Relaxed surfaces of MnFe3 (P4/mmm)

Miller indices refer to the conventional cell with roughly a = 2.8 Å, c = 5.7 Å. A slab's termination, or an adsorbate's site, needn't be the most stable one. Unless it was free, the lattice is the bulk crystal's, which may come from another functional.

A (001) slab (6 Fe and 2 Mn atoms, net moment 0.3 μB), relaxed in r2SCAN with the first 4 atoms held:
8
Lattice="2.8805 0 0 0 2.8805 0 0 0 24.4893" pbc="T T F"
Fe 1.44 1.44 9.952
Mn 0 0 11.497
Fe 1.44 1.44 12.992
Fe 0 0 14.405
Fe 1.44 1.44 7.186
Fe 0 0 8.526
Fe 1.44 1.44 15.804
Mn 0 0 17.404

A (001) slab (6 Fe and 2 Mn atoms, net moment 1.9 μB), relaxed in r2SCAN with the first 4 atoms held:
8
Lattice="2.8805 0 0 0 2.8805 0 0 0 24.4395" pbc="T T F"
Fe 0 0 10.048
Fe 1.44 1.44 11.447
Mn 0 0 12.992
Fe 1.44 1.44 14.487
Mn 0 0 7.085
Fe 1.44 1.44 8.652
Fe 0 0 15.91
Fe 1.44 1.44 17.26

A (102) slab (36 Fe and 12 Mn atoms), relaxed in r2SCAN:
48
Lattice="2.8805 0 0 0 16.4242 0 0 0 24.6238" pbc="T T F"
Mn 0 6.125 7.039
Mn 0 14.337 7.039
Fe 1.44 3.979 7.144
Fe 1.44 12.192 7.144
Fe 1.44 0.085 7.331
Fe 0 2.039 7.311
Fe 1.44 8.297 7.331
Fe 0 10.251 7.311
Mn 0 4.2 9.218
Fe 1.44 6.297 9.203
Mn 0 12.412 9.218
Fe 1.44 14.509 9.203
Fe 0 0.066 9.29
Fe 1.44 2.086 9.261
Fe 0 8.279 9.29
Fe 1.44 10.299 9.261
Fe 1.44 0.048 11.285
Mn 0 2.163 11.336
Fe 1.44 4.23 11.31
Fe 0 6.248 11.266
Fe 1.44 8.26 11.285
Mn 0 10.375 11.336
Fe 1.44 12.442 11.31
Fe 0 14.46 11.266
Fe 0 4.234 13.343
Fe 1.44 6.245 13.282
Fe 0 12.446 13.343
Fe 1.44 14.457 13.282
Mn 0 0.145 13.362
Fe 1.44 2.218 13.382
Mn 0 8.357 13.362
Fe 1.44 10.431 13.382
Fe 1.44 0.184 15.422
Fe 0 2.223 15.398
Fe 1.44 4.216 15.379
Mn 0 6.304 15.382
Fe 1.44 8.396 15.422
Fe 0 10.435 15.398
Fe 1.44 12.428 15.379
Mn 0 14.517 15.382
Fe 0 0.225 17.387
Fe 1.44 2.196 17.373
Fe 1.44 6.507 17.39
Fe 0 8.437 17.387
Fe 1.44 10.408 17.373
Fe 1.44 14.719 17.39
Mn 0 4.347 17.511
Mn 0 12.559 17.511

A (110) slab (36 Fe and 12 Mn atoms), relaxed in r2SCAN:
48
Lattice="4.0737 0 0 0 11.7045 0 0 0 24.4643" pbc="T T F"
Mn 2.037 0.029 7.085
Mn 2.037 5.881 7.085
Fe 0 1.567 7.2
Fe 2.037 2.914 7.227
Fe 0 4.24 7.177
Fe 0 7.419 7.2
Fe 2.037 8.767 7.227
Fe 0 10.092 7.177
Mn 0 0.021 9.164
Fe 2.037 1.499 9.185
Fe 0 2.935 9.19
Fe 2.037 4.346 9.177
Mn 0 5.873 9.164
Fe 2.037 7.351 9.185
Fe 0 8.788 9.19
Fe 2.037 10.198 9.177
Mn 2.037 0.018 11.21
Fe 0 1.507 11.226
Fe 2.037 2.925 11.21
Fe 0 4.335 11.226
Mn 2.037 5.87 11.21
Fe 0 7.359 11.226
Fe 2.037 8.777 11.21
Fe 0 10.187 11.226
Fe 2.037 1.507 13.239
Fe 2.037 4.335 13.238
Fe 2.037 7.359 13.239
Fe 2.037 10.187 13.238
Mn 0 0.018 13.254
Fe 0 2.925 13.254
Mn 0 5.87 13.254
Fe 0 8.777 13.254
Mn 2.037 0.021 15.3
Fe 0 1.499 15.279
Fe 2.037 2.935 15.275
Fe 0 4.346 15.287
Mn 2.037 5.873 15.3
Fe 0 7.351 15.279
Fe 2.037 8.788 15.275
Fe 0 10.198 15.287
Fe 0 2.914 17.237
Fe 0 8.767 17.237
Fe 2.037 1.567 17.264
Fe 2.037 4.24 17.287
Fe 2.037 7.419 17.264
Fe 2.037 10.092 17.287
Mn 0 0.029 17.38
Mn 0 5.881 17.38

A (100) slab (24 Fe and 8 Mn atoms), relaxed in r2SCAN with the first 16 atoms held:
32
Lattice="2.8805 0 0 0 11.7045 0 0 0 24.3619" pbc="T T F"
Mn 0 0.017 10.021
Fe 0 2.925 10.021
Mn 0 5.869 10.021
Fe 0 8.777 10.021
Fe 1.44 1.512 11.461
Fe 1.44 4.324 11.461
Fe 1.44 7.364 11.461
Fe 1.44 10.177 11.461
Mn 0 0.017 12.901
Fe 0 2.925 12.901
Mn 0 5.869 12.901
Fe 0 8.777 12.901
Fe 1.44 1.512 14.341
Fe 1.44 4.324 14.341
Fe 1.44 7.364 14.341
Fe 1.44 10.177 14.341
Mn 0 5.84 7.048
Mn 0 11.692 7.048
Fe 0 2.968 7.238
Fe 0 8.82 7.238
Fe 1.44 1.512 8.545
Fe 1.44 7.364 8.545
Fe 1.44 4.335 8.565
Fe 1.44 10.187 8.565
Mn 0 0.006 15.821
Fe 0 2.943 15.791
Mn 0 5.858 15.821
Fe 0 8.796 15.791
Fe 1.44 1.648 17.201
Fe 1.44 4.269 17.204
Fe 1.44 7.5 17.201
Fe 1.44 10.121 17.204

A (101) slab (24 Fe and 8 Mn atoms, net moment 0.7 μB), relaxed in r2SCAN with the first 14 atoms held:
32
Lattice="2.8805 0 0 0 13.0455 0 0 0 24.6178" pbc="T T F"
Mn 0 5.266 10.356
Mn 0 11.789 10.356
Fe 1.44 3.244 10.966
Fe 1.44 9.767 10.966
Fe 0 1.352 11.64
Fe 0 7.875 11.64
Fe 1.44 5.971 12.309
Fe 1.44 12.494 12.309
Mn 0 3.994 12.941
Mn 0 10.517 12.941
Fe 1.44 1.972 13.551
Fe 1.44 8.494 13.551
Fe 0 0.08 14.225
Fe 0 6.603 14.225
Fe 1.44 8.7 7.278
Mn 0 0.072 7.732
Mn 0 6.5 7.688
Fe 1.44 4.44 8.427
Fe 1.44 11.029 8.387
Fe 0 2.549 9.063
Fe 0 9.164 9.076
Fe 1.44 0.73 9.737
Fe 1.44 7.247 9.709
Fe 1.44 4.681 14.892
Fe 1.44 11.169 14.881
Mn 0 9.179 15.492
Mn 0 2.696 15.594
Fe 1.44 0.598 16.126
Fe 1.44 7.202 16.156
Fe 0 5.299 16.672
Fe 0 11.731 16.735
Fe 1.44 9.893 17.363

A (103) slab (42 Fe and 14 Mn atoms), relaxed in r2SCAN with the first 20 atoms held:
56
Lattice="2.8805 0 0 0 20.8736 0 0 0 25.1561" pbc="T T F"
Fe 0 7.307 10.732
Fe 0 17.743 10.732
Fe 1.44 9.284 11.084
Fe 1.44 19.721 11.084
Mn 0 0.906 11.555
Mn 0 11.343 11.555
Fe 1.44 2.937 11.986
Fe 1.44 13.374 11.986
Fe 0 4.922 12.348
Fe 0 15.358 12.348
Fe 1.44 6.899 12.699
Fe 1.44 17.336 12.699
Mn 0 8.958 13.17
Mn 0 19.394 13.17
Fe 1.44 0.552 13.601
Fe 1.44 10.989 13.601
Fe 0 2.536 13.963
Fe 0 12.973 13.963
Fe 1.44 4.514 14.314
Fe 1.44 14.951 14.314
Fe 1.44 9.964 7.252
Fe 1.44 20.4 7.252
Fe 0 1.492 7.575
Fe 0 11.929 7.575
Fe 1.44 3.451 7.834
Fe 1.44 13.888 7.834
Mn 0 5.599 8.164
Mn 0 16.036 8.164
Fe 1.44 7.723 8.74
Fe 1.44 18.16 8.74
Fe 0 9.663 9.146
Fe 0 20.1 9.146
Fe 1.44 1.225 9.503
Fe 1.44 11.662 9.503
Mn 0 3.302 9.919
Mn 0 13.739 9.919
Fe 1.44 5.37 10.324
Fe 1.44 15.807 10.324
Mn 0 6.558 14.765
Mn 0 16.995 14.765
Fe 1.44 8.601 15.2
Fe 1.44 19.038 15.2
Fe 0 0.168 15.564
Fe 0 10.605 15.564
Fe 1.44 2.144 15.926
Fe 1.44 12.581 15.926
Mn 0 4.212 16.466
Mn 0 14.649 16.466
Fe 1.44 6.367 16.776
Fe 1.44 16.804 16.776
Fe 0 8.273 17.139
Fe 0 18.71 17.139
Fe 1.44 10.23 17.494
Fe 1.44 20.667 17.494
Mn 0 1.9 17.995
Mn 0 12.337 17.995

A (201) slab (24 Fe and 8 Mn atoms, net moment 0.4 μB), relaxed in r2SCAN with the first 12 atoms held:
32
Lattice="2.8805 0 0 0 12.0537 0 0 0 25.111" pbc="T T F"
Fe 1.44 9.538 10.609
Mn 0 5.011 10.978
Fe 1.44 0.436 11.336
Fe 0 7.834 11.673
Fe 1.44 3.166 12.008
Mn 0 10.694 12.377
Fe 1.44 6.118 12.734
Fe 0 1.463 13.072
Fe 1.44 8.849 13.406
Mn 0 4.322 13.775
Fe 1.44 11.801 14.133
Fe 0 7.146 14.47
Fe 1.44 7.764 7.211
Fe 0 2.938 7.572
Fe 1.44 10.244 7.833
Mn 0 5.676 8.037
Fe 1.44 1.147 8.472
Fe 0 8.574 8.888
Fe 1.44 3.864 9.215
Mn 0 11.381 9.574
Fe 1.44 6.791 9.898
Fe 0 2.137 10.257
Fe 1.44 2.505 14.828
Mn 0 10.007 15.185
Fe 1.44 5.408 15.56
Fe 0 0.772 15.853
Fe 1.44 8.159 16.211
Mn 0 3.599 16.719
Fe 1.44 11.185 16.936
Fe 0 6.502 17.168
Fe 1.44 1.572 17.57
Mn 0 9.251 18.01

A (210) slab (48 Fe and 16 Mn atoms), relaxed in r2SCAN with the first 24 atoms held:
64
Lattice="6.4411 0 0 0 11.7045 0 0 0 23.9417" pbc="T T F"
Fe 3.221 1.528 10.361
Fe 3.221 4.34 10.361
Fe 3.221 7.38 10.361
Fe 3.221 10.192 10.361
Fe 5.153 2.927 11.005
Mn 5.153 5.835 11.005
Fe 5.153 8.78 11.005
Mn 5.153 11.687 11.005
Fe 0.644 1.528 11.649
Fe 0.644 4.34 11.649
Fe 0.644 7.38 11.649
Fe 0.644 10.192 11.649
Fe 2.576 2.927 12.293
Mn 2.576 5.835 12.293
Fe 2.576 8.78 12.293
Mn 2.576 11.687 12.293
Fe 4.509 1.528 12.937
Fe 4.509 4.34 12.937
Fe 4.509 7.38 12.937
Fe 4.509 10.192 12.937
Fe 0 2.927 13.581
Mn 0 5.835 13.581
Fe 0 8.78 13.581
Mn 0 11.687 13.581
Mn 6.377 0.007 7.081
Mn 6.377 5.86 7.081
Fe 6.315 2.952 7.254
Fe 6.315 8.804 7.254
Fe 1.847 1.607 7.838
Fe 1.858 4.278 7.833
Fe 1.847 7.459 7.838
Fe 1.858 10.13 7.833
Fe 3.882 2.936 8.44
Mn 3.834 5.829 8.383
Fe 3.882 8.788 8.44
Mn 3.834 11.681 8.383
Fe 5.794 1.527 9.079
Fe 5.776 4.361 9.074
Fe 5.794 7.379 9.079
Fe 5.776 10.213 9.074
Fe 1.271 2.928 9.726
Mn 1.285 5.826 9.71
Fe 1.271 8.78 9.726
Mn 1.285 11.678 9.71
Fe 1.929 1.511 14.233
Fe 1.916 4.348 14.247
Fe 1.929 7.363 14.233
Fe 1.916 10.201 14.247
Fe 3.881 2.914 14.813
Fe 3.881 8.766 14.813
Mn 3.884 5.826 14.855
Mn 3.884 11.678 14.855
Fe 5.783 1.58 15.509
Fe 5.783 7.432 15.509
Fe 5.78 4.289 15.556
Fe 5.78 10.141 15.556
Fe 1.41 2.891 16.137
Fe 1.41 8.743 16.137
Mn 1.342 0.002 16.245
Mn 1.342 5.854 16.245
Fe 3.435 1.581 16.705
Fe 3.442 4.233 16.693
Fe 3.435 7.433 16.705
Fe 3.442 10.086 16.693

A (212) slab (54 Fe and 18 Mn atoms), relaxed in r2SCAN:
72
Lattice="6.4411 0 0 2.5764 12.7885 0 0 0 23.7581" pbc="T T F"
Mn 1.222 0.903 7.143
Mn 2.51 7.297 7.143
Fe 2.992 2.789 7.208
Fe 5.113 4.109 7.248
Fe 4.28 9.183 7.208
Fe 6.401 10.503 7.248
Fe 7.02 5.595 7.331
Fe 8.308 11.989 7.331
Mn 5.124 1.596 8.241
Mn 6.412 7.99 8.241
Fe 0.715 3.216 8.291
Fe 4.568 6.292 8.281
Fe 2.003 9.611 8.291
Fe 5.857 12.686 8.281
Fe 2.626 4.795 8.389
Fe 3.914 11.19 8.389
Fe 0.604 0.437 9.541
Mn 2.571 2.033 9.528
Fe 4.496 3.724 9.519
Fe 1.893 6.831 9.541
Mn 3.86 8.427 9.528
Fe 5.784 10.118 9.519
Fe 6.432 5.256 9.557
Fe 7.721 11.651 9.557
Fe 4.506 0.968 10.709
Mn 6.438 2.589 10.704
Fe 1.936 4.252 10.713
Fe 3.865 5.809 10.696
Fe 5.794 7.362 10.709
Mn 7.726 8.984 10.704
Fe 3.224 10.646 10.713
Fe 5.153 12.203 10.696
Fe 1.933 1.485 11.882
Mn 3.858 3.11 11.887
Fe 5.785 4.776 11.883
Fe 1.284 6.322 11.889
Fe 3.222 7.88 11.882
Mn 5.146 9.505 11.887
Fe 7.073 11.17 11.883
Fe 2.572 12.716 11.889
Fe 3.861 0.448 13.061
Fe 5.782 2.01 13.052
Mn 1.275 3.615 13.094
Fe 3.212 5.287 13.069
Fe 5.149 6.842 13.061
Fe 7.07 8.404 13.052
Mn 2.563 10.01 13.094
Fe 4.5 11.681 13.069
Fe 1.282 0.98 14.237
Fe 3.222 2.529 14.231
Fe 7.107 5.803 14.229
Fe 2.57 7.375 14.237
Fe 4.51 8.923 14.231
Fe 8.395 12.197 14.229
Mn 5.167 4.15 14.251
Mn 6.455 10.545 14.251
Fe 5.139 1.444 15.399
Fe 4.484 6.311 15.36
Fe 6.427 7.839 15.399
Fe 5.772 12.705 15.36
Fe 0.614 3 15.51
Mn 2.571 4.634 15.533
Fe 1.902 9.395 15.51
Mn 3.859 11.028 15.533
Fe 0.701 0.639 16.5
Fe 2.755 1.973 16.487
Fe 4.648 3.486 16.496
Fe 1.989 7.033 16.5
Fe 4.043 8.367 16.487
Fe 5.936 9.881 16.496
Mn 6.478 5.291 16.653
Mn 7.766 11.685 16.653
